Relaxed crystal structures

Mg3BiAs2P (Pmmm), relaxed in r2SCAN+rVV10:
{"group": "Pmmm", "cell": {"a": 3.511, "b": 3.932, "c": 11.085}, "sites": [["Mg", "1a", 0, 0, 0], ["Mg", "2t", 0.5, 0.5, 0.2254], ["Bi", "1g", 0, 0.5, 0.5], ["As", "2q", 0, 0, 0.2946], ["P", "1f", 0.5, 0.5, 0]]}

Mg3BiAs2P (P63/mmc), relaxed in r2SCAN+rVV10:
{"group": "P6_3/mmc", "cell": {"a": 4.283, "c": 21.073}, "sites": [["Bi", "2a", 0, 0, 0], ["Mg", "4f", "1/3", "2/3", 0.1325], ["Mg", "2d", "1/3", "2/3", 0.75], ["As", "4f", "1/3", "2/3", 0.5838], ["P", "2c", "1/3", "2/3", 0.25]]}

Mg3BiAs2P (Pnma), relaxed in r2SCAN+rVV10:
{"group": "Pnma", "cell": {"a": 8.425, "b": 11.576, "c": 7.145}, "sites": [["Mg", "8d", 0.0651, 0.0404, 0.7214], ["Mg", "4c", 0.2628, 0.25, 0.5739], ["Bi", "4c", 0.2604, 0.25, 0.1111], ["As", "8d", 0.194, 0.0711, 0.359], ["P", "4c", 0.0513, 0.25, 0.8352]]}

Mg3BiAs2P (P3m1), relaxed in r2SCAN+rVV10:
{"group": "P3m1", "cell": {"a": 4.118, "c": 11.959}, "sites": [["Mg", "1a", 0, 0, 0], ["As", "1b", "1/3", "2/3", 0.1242], ["Mg", "1c", "2/3", "1/3", 0.2027], ["As", "1c", "2/3", "1/3", 0.4328], ["Bi", "1b", "1/3", "2/3", 0.5525], ["Mg", "1b", "1/3", "2/3", 0.814], ["P", "1c", "2/3", "1/3", 0.8614]]}

Mg3BiAs2P (C2/m), relaxed in r2SCAN+rVV10:
{"group": "C2/m", "cell": {"a": 7.563, "b": 12.949, "c": 6.863, "beta": 90.37}, "sites": [["Mg", "4i", 0.1652, 0, 0.6396], ["Mg", "8j", 0.1671, 0.3378, 0.6477], ["Bi", "4g", 0, 0.1632, 0], ["As", "8j", 0.1688, 0.3311, 0.2484], ["P", "4i", 0.1544, 0, 0.2552]]}

Mg3BiAs2P (P63mc), relaxed in r2SCAN+rVV10:
{"group": "P6_3mc", "cell": {"a": 4.288, "c": 21.036}, "sites": [["Bi", "2a", 0, 0, 0], ["Mg", "2b", "1/3", "2/3", 0.1234], ["Mg", "2b", "1/3", "2/3", 0.3647], ["Mg", "2b", "1/3", "2/3", 0.7239], ["P", "2b", "1/3", "2/3", 0.5838], ["As", "2b", "1/3", "2/3", 0.919], ["As", "2b", "1/3", "2/3", 0.245]]}

Mg3BiAs2P (P3m1), relaxed in r2SCAN+rVV10:
{"group": "P3m1", "cell": {"a": 4.181, "c": 105.014}, "sites": [["Mg", "1a", 0, 0, 0], ["Mg", "1a", 0, 0, 0.0631], ["Mg", "1a", 0, 0, 0.1263], ["Mg", "1a", 0, 0, 0.1894], ["Mg", "1a", 0, 0, 0.2526], ["Mg", "1a", 0, 0, 0.3157], ["Mg", "1a", 0, 0, 0.3789], ["Mg", "1a", 0, 0, 0.442], ["Mg", "1a", 0, 0, 0.5053], ["Mg", "1a", 0, 0, 0.5686], ["As", "1b", "1/3", "2/3", 0.0147], ["As", "1b", "1/3", "2/3", 0.0778], ["As", "1b", "1/3", "2/3", 0.1409], ["As", "1b", "1/3", "2/3", 0.204], ["As", "1b", "1/3", "2/3", 0.2672], ["As", "1b", "1/3", "2/3", 0.3303], ["As", "1b", "1/3", "2/3", 0.3934], ["As", "1b", "1/3", "2/3", 0.4565], ["As", "1b", "1/3", "2/3", 0.5195], ["As", "1b", "1/3", "2/3", 0.5824], ["Mg", "1c", "2/3", "1/3", 0.0231], ["Mg", "1c", "2/3", "1/3", 0.0862], ["Mg", "1c", "2/3", "1/3", 0.1494], ["Mg", "1c", "2/3", "1/3", 0.2125], ["Mg", "1c", "2/3", "1/3", 0.2756], ["Mg", "1c", "2/3", "1/3", 0.3388], ["Mg", "1c", "2/3", "1/3", 0.4019], ["Mg", "1c", "2/3", "1/3", 0.4651], ["Mg", "1c", "2/3", "1/3", 0.5282], ["Mg", "1c", "2/3", "1/3", 0.5918], ["Mg", "1b", "1/3", "2/3", 0.979], ["Mg", "1b", "1/3", "2/3", 0.0412], ["Mg", "1b", "1/3", "2/3", 0.1043], ["Mg", "1b", "1/3", "2/3", 0.1674], ["Mg", "1b", "1/3", "2/3", 0.2306], ["Mg", "1b", "1/3", "2/3", 0.2937], ["Mg", "1b", "1/3", "2/3", 0.3569], ["Mg", "1b", "1/3", "2/3", 0.42], ["Mg", "1b", "1/3", "2/3", 0.4832], ["Mg", "1b", "1/3", "2/3", 0.5466], ["P", "1c", "2/3", "1/3", 0.9851], ["P", "1c", "2/3", "1/3", 0.0483], ["P", "1c", "2/3", "1/3", 0.1114], ["P", "1c", "2/3", "1/3", 0.1745], ["P", "1c", "2/3", "1/3", 0.2377], ["P", "1c", "2/3", "1/3", 0.3008], ["P", "1c", "2/3", "1/3", 0.3639], ["P", "1c", "2/3", "1/3", 0.4271], ["P", "1c", "2/3", "1/3", 0.4902], ["P", "1c", "2/3", "1/3", 0.5531], ["As", "1c", "2/3", "1/3", 0.6174], ["As", "1a", 0, 0, 0.6525], ["As", "1b", "1/3", "2/3", 0.6879], ["As", "1c", "2/3", "1/3", 0.7232], ["As", "1a", 0, 0, 0.7585], ["As", "1b", "1/3", "2/3", 0.7939], ["As", "1c", "2/3", "1/3", 0.8292], ["As", "1a", 0, 0, 0.8646], ["As", "1b", "1/3", "2/3", 0.9001], ["As", "1c", "2/3", "1/3", 0.9358], ["Bi", "1b", "1/3", "2/3", 0.6307], ["Bi", "1c", "2/3", "1/3", 0.6663], ["Bi", "1a", 0, 0, 0.7016], ["Bi", "1b", "1/3", "2/3", 0.737], ["Bi", "1c", "2/3", "1/3", 0.7723], ["Bi", "1a", 0, 0, 0.8076], ["Bi", "1b", "1/3", "2/3", 0.8429], ["Bi", "1c", "2/3", "1/3", 0.8783], ["Bi", "1a", 0, 0, 0.9138], ["Bi", "1b", "1/3", "2/3", 0.9493]]}

Mg3BiAs2P (P3m1), relaxed in r2SCAN+rVV10:
{"group": "P3m1", "cell": {"a": 4.204, "c": 112.404}, "sites": [["Mg", "1b", "1/3", "2/3", 0], ["Mg", "1b", "1/3", "2/3", 0.0439], ["Mg", "1b", "1/3", "2/3", 0.1026], ["Mg", "1b", "1/3", "2/3", 0.1613], ["Mg", "1b", "1/3", "2/3", 0.2201], ["Mg", "1b", "1/3", "2/3", 0.2789], ["Mg", "1b", "1/3", "2/3", 0.3377], ["Mg", "1b", "1/3", "2/3", 0.3965], ["Mg", "1b", "1/3", "2/3", 0.4553], ["Mg", "1b", "1/3", "2/3", 0.5141], ["Mg", "1b", "1/3", "2/3", 0.5729], ["Mg", "1b", "1/3", "2/3", 0.6319], ["Mg", "1c", "2/3", "1/3", 0.0258], ["Mg", "1c", "2/3", "1/3", 0.0855], ["Mg", "1c", "2/3", "1/3", 0.1444], ["Mg", "1c", "2/3", "1/3", 0.2032], ["Mg", "1c", "2/3", "1/3", 0.262], ["Mg", "1c", "2/3", "1/3", 0.3208], ["Mg", "1c", "2/3", "1/3", 0.3796], ["Mg", "1c", "2/3", "1/3", 0.4384], ["Mg", "1c", "2/3", "1/3", 0.4972], ["Mg", "1c", "2/3", "1/3", 0.556], ["Mg", "1c", "2/3", "1/3", 0.6148], ["Mg", "1a", 0, 0, 0.0651], ["Mg", "1a", 0, 0, 0.1239], ["Mg", "1a", 0, 0, 0.1828], ["Mg", "1a", 0, 0, 0.2416], ["Mg", "1a", 0, 0, 0.3004], ["Mg", "1a", 0, 0, 0.3592], ["Mg", "1a", 0, 0, 0.418], ["Mg", "1a", 0, 0, 0.4768], ["Mg", "1a", 0, 0, 0.5356], ["Mg", "1a", 0, 0, 0.5944], ["P", "1b", "1/3", "2/3", 0.0212], ["P", "1b", "1/3", "2/3", 0.0792], ["P", "1b", "1/3", "2/3", 0.138], ["P", "1b", "1/3", "2/3", 0.1967], ["P", "1b", "1/3", "2/3", 0.2555], ["P", "1b", "1/3", "2/3", 0.3142], ["P", "1b", "1/3", "2/3", 0.373], ["P", "1b", "1/3", "2/3", 0.4318], ["P", "1b", "1/3", "2/3", 0.4906], ["P", "1b", "1/3", "2/3", 0.5493], ["P", "1b", "1/3", "2/3", 0.6081], ["As", "1c", "2/3", "1/3", 0.0517], ["As", "1c", "2/3", "1/3", 0.1105], ["As", "1c", "2/3", "1/3", 0.1692], ["As", "1c", "2/3", "1/3", 0.228], ["As", "1c", "2/3", "1/3", 0.2868], ["As", "1c", "2/3", "1/3", 0.3455], ["As", "1c", "2/3", "1/3", 0.4043], ["As", "1c", "2/3", "1/3", 0.4631], ["As", "1c", "2/3", "1/3", 0.5219], ["As", "1c", "2/3", "1/3", 0.5806], ["As", "1c", "2/3", "1/3", 0.6392], ["Bi", "1a", 0, 0, 0.6577], ["Bi", "1c", "2/3", "1/3", 0.6897], ["Bi", "1b", "1/3", "2/3", 0.7216], ["Bi", "1a", 0, 0, 0.7535], ["Bi", "1c", "2/3", "1/3", 0.7853], ["Bi", "1b", "1/3", "2/3", 0.8171], ["Bi", "1a", 0, 0, 0.8488], ["Bi", "1c", "2/3", "1/3", 0.8805], ["Bi", "1b", "1/3", "2/3", 0.9119], ["Bi", "1a", 0, 0, 0.943], ["Bi", "1c", "2/3", "1/3", 0.9736], ["As", "1b", "1/3", "2/3", 0.6713], ["As", "1a", 0, 0, 0.7031], ["As", "1c", "2/3", "1/3", 0.7349], ["As", "1b", "1/3", "2/3", 0.7667], ["As", "1a", 0, 0, 0.7985], ["As", "1c", "2/3", "1/3", 0.8303], ["As", "1b", "1/3", "2/3", 0.8621], ["As", "1a", 0, 0, 0.8938], ["As", "1c", "2/3", "1/3", 0.9253], ["As", "1b", "1/3", "2/3", 0.9566], ["As", "1a", 0, 0, 0.9881]]}

Mg3BiAs2P (P-3m1), relaxed in r2SCAN+rVV10:
{"group": "P-3m1", "cell": {"a": 4.183, "c": 105.175}, "sites": [["Mg", "2d", "1/3", "2/3", 0.009], ["Mg", "2d", "1/3", "2/3", 0.072], ["Mg", "2d", "1/3", "2/3", 0.135], ["Mg", "2d", "1/3", "2/3", 0.1981], ["Mg", "2d", "1/3", "2/3", 0.2612], ["As", "2d", "1/3", "2/3", 0.9827], ["As", "2d", "1/3", "2/3", 0.9197], ["As", "2d", "1/3", "2/3", 0.8567], ["As", "2d", "1/3", "2/3", 0.7937], ["As", "2d", "1/3", "2/3", 0.7311], ["Mg", "2c", 0, 0, 0.0322], ["Mg", "2c", 0, 0, 0.0952], ["Mg", "2c", 0, 0, 0.1582], ["Mg", "2c", 0, 0, 0.2212], ["Mg", "2c", 0, 0, 0.2846], ["P", "2d", "1/3", "2/3", 0.0467], ["P", "2d", "1/3", "2/3", 0.1097], ["P", "2d", "1/3", "2/3", 0.1727], ["P", "2d", "1/3", "2/3", 0.2355], ["P", "2d", "1/3", "2/3", 0.2979], ["Mg", "2d", "1/3", "2/3", 0.946], ["Mg", "2d", "1/3", "2/3", 0.883], ["Mg", "2d", "1/3", "2/3", 0.82], ["Mg", "2d", "1/3", "2/3", 0.757], ["Mg", "2d", "1/3", "2/3", 0.6941], ["As", "2d", "1/3", "2/3", 0.6684], ["As", "2c", 0, 0, 0.3669], ["As", "2d", "1/3", "2/3", 0.4025], ["As", "2d", "1/3", "2/3", 0.562], ["As", "2c", 0, 0, 0.4735], ["Bi", "2d", "1/3", "2/3", 0.3449], ["Bi", "2d", "1/3", "2/3", 0.6194], ["Bi", "2c", 0, 0, 0.4161], ["Bi", "2d", "1/3", "2/3", 0.4515], ["Bi", "2d", "1/3", "2/3", 0.5132]]}

Mg3BiAs2P (Cm), relaxed in r2SCAN+rVV10:
{"group": "Cm", "cell": {"a": 7.319, "b": 4.192, "c": 30.453, "beta": 91.03}, "sites": [["Mg", "2a", 0, 0, 0], ["Mg", "2a", 0.0103, 0, 0.2122], ["Mg", "2a", 0.0286, 0, 0.4285], ["Mg", "2a", 0.3274, 0, 0.8578], ["Mg", "2a", 0.3364, 0, 0.0754], ["Mg", "2a", 0.3469, 0, 0.2875], ["Mg", "2a", 0.6605, 0, 0.9209], ["Mg", "2a", 0.6726, 0, 0.1377], ["Mg", "2a", 0.6839, 0, 0.35], ["Bi", "2a", 0.0083, 0, 0.7631], ["Bi", "2a", 0.358, 0, 0.5328], ["Bi", "2a", 0.688, 0, 0.6473], ["As", "2a", 0, 0, 0.5969], ["As", "2a", 0.3261, 0, 0.7128], ["As", "2a", 0.3304, 0, 0.9499], ["As", "2a", 0.354, 0, 0.3791], ["As", "2a", 0.6563, 0, 0.8315], ["As", "2a", 0.6658, 0, 0.4811], ["P", "2a", 0.3422, 0, 0.1636], ["P", "2a", 0.6668, 0, 0.0514], ["P", "2a", 0.6773, 0, 0.2636]]}

Mg3BiAs2P (P3m1), no spin, relaxed in r2SCAN+rVV10:
{"group": "P3m1", "cell": {"a": 4.197, "c": 91.449}, "sites": [["Mg", "1a", 0, 0, 0.0009], ["Mg", "1a", 0, 0, 0.073], ["Mg", "1a", 0, 0, 0.1453], ["Mg", "1a", 0, 0, 0.2176], ["Mg", "1a", 0, 0, 0.2899], ["Mg", "1a", 0, 0, 0.3622], ["Mg", "1a", 0, 0, 0.4345], ["Mg", "1a", 0, 0, 0.5069], ["Mg", "1a", 0, 0, 0.5792], ["P", "1b", "1/3", "2/3", 0.0173], ["P", "1b", "1/3", "2/3", 0.0897], ["P", "1b", "1/3", "2/3", 0.162], ["P", "1b", "1/3", "2/3", 0.2343], ["P", "1b", "1/3", "2/3", 0.3066], ["P", "1b", "1/3", "2/3", 0.3789], ["P", "1b", "1/3", "2/3", 0.4513], ["P", "1b", "1/3", "2/3", 0.5236], ["P", "1b", "1/3", "2/3", 0.5959], ["Mg", "1c", "2/3", "1/3", 0.0257], ["Mg", "1c", "2/3", "1/3", 0.098], ["Mg", "1c", "2/3", "1/3", 0.1704], ["Mg", "1c", "2/3", "1/3", 0.2427], ["Mg", "1c", "2/3", "1/3", 0.315], ["Mg", "1c", "2/3", "1/3", 0.3873], ["Mg", "1c", "2/3", "1/3", 0.4596], ["Mg", "1c", "2/3", "1/3", 0.5319], ["Mg", "1c", "2/3", "1/3", 0.6043], ["Mg", "1b", "1/3", "2/3", 0.0464], ["Mg", "1b", "1/3", "2/3", 0.1188], ["Mg", "1b", "1/3", "2/3", 0.1911], ["Mg", "1b", "1/3", "2/3", 0.2634], ["Mg", "1b", "1/3", "2/3", 0.3357], ["Mg", "1b", "1/3", "2/3", 0.408], ["Mg", "1b", "1/3", "2/3", 0.4803], ["Mg", "1b", "1/3", "2/3", 0.5527], ["Mg", "1b", "1/3", "2/3", 0.6252], ["As", "1c", "2/3", "1/3", 0.0558], ["As", "1c", "2/3", "1/3", 0.1282], ["As", "1c", "2/3", "1/3", 0.2005], ["As", "1c", "2/3", "1/3", 0.2728], ["As", "1c", "2/3", "1/3", 0.3451], ["As", "1c", "2/3", "1/3", 0.4175], ["As", "1c", "2/3", "1/3", 0.4898], ["As", "1c", "2/3", "1/3", 0.5621], ["As", "1c", "2/3", "1/3", 0.6342], ["Bi", "1a", 0, 0, 0.657], ["Bi", "1c", "2/3", "1/3", 0.696], ["Bi", "1b", "1/3", "2/3", 0.7349], ["Bi", "1a", 0, 0, 0.7738], ["Bi", "1c", "2/3", "1/3", 0.8126], ["Bi", "1b", "1/3", "2/3", 0.8514], ["Bi", "1a", 0, 0, 0.8902], ["Bi", "1c", "2/3", "1/3", 0.9286], ["Bi", "1b", "1/3", "2/3", 0.9667], ["As", "1b", "1/3", "2/3", 0.6737], ["As", "1a", 0, 0, 0.7126], ["As", "1c", "2/3", "1/3", 0.7514], ["As", "1b", "1/3", "2/3", 0.7902], ["As", "1a", 0, 0, 0.8291], ["As", "1c", "2/3", "1/3", 0.8679], ["As", "1b", "1/3", "2/3", 0.9067], ["As", "1a", 0, 0, 0.9453], ["As", "1c", "2/3", "1/3", 0.9839]]}
